Relaxed crystal structures

TlBiS2 (R-3m), relaxed in HSE06:
{"group": "R-3m", "cell": {"a": 4.119, "c": 22.323}, "sites": [["Tl", "3a", 0, 0, 0], ["Bi", "3b", 0, 0, 0.5], ["S", "6c", 0, 0, 0.2361]]}

BiInS2 (P21/c), relaxed in HSE06:
{"group": "P2_1/c", "cell": {"a": 6.137, "b": 6.041, "c": 12.047, "beta": 100.5}, "sites": [["Bi", "4e", 0.1373, 0.2463, 0.4238], ["In", "4e", 0.4711, 0.2436, 0.6313], ["S", "4e", 0.1248, 0.6654, 0.8769], ["S", "4e", 0.4999, 0.6731, 0.6608]]}

TlBiS2 (P21/c), relaxed in HSE06:
{"group": "P2_1/c", "cell": {"a": 6.443, "b": 6.133, "c": 13.451, "beta": 115.01}, "sites": [["Bi", "4e", 0.0812, 0.5059, 0.3704], ["Tl", "4e", 0.3894, 0.0288, 0.621], ["S", "4e", 0.0742, 0.5709, 0.8478], ["S", "4e", 0.2953, 0.5364, 0.6185]]}

BiInS2 (P21/c), relaxed in HSE06:
{"group": "P2_1/c", "cell": {"a": 6.067, "b": 6.071, "c": 12.158, "beta": 110.4}, "sites": [["Bi", "4e", 0.1488, 0.4111, 0.3828], ["In", "4e", 0.4124, 0.078, 0.6152], ["S", "4e", 0.086, 0.6551, 0.8401], ["S", "4e", 0.4519, 0.6203, 0.6423]]}
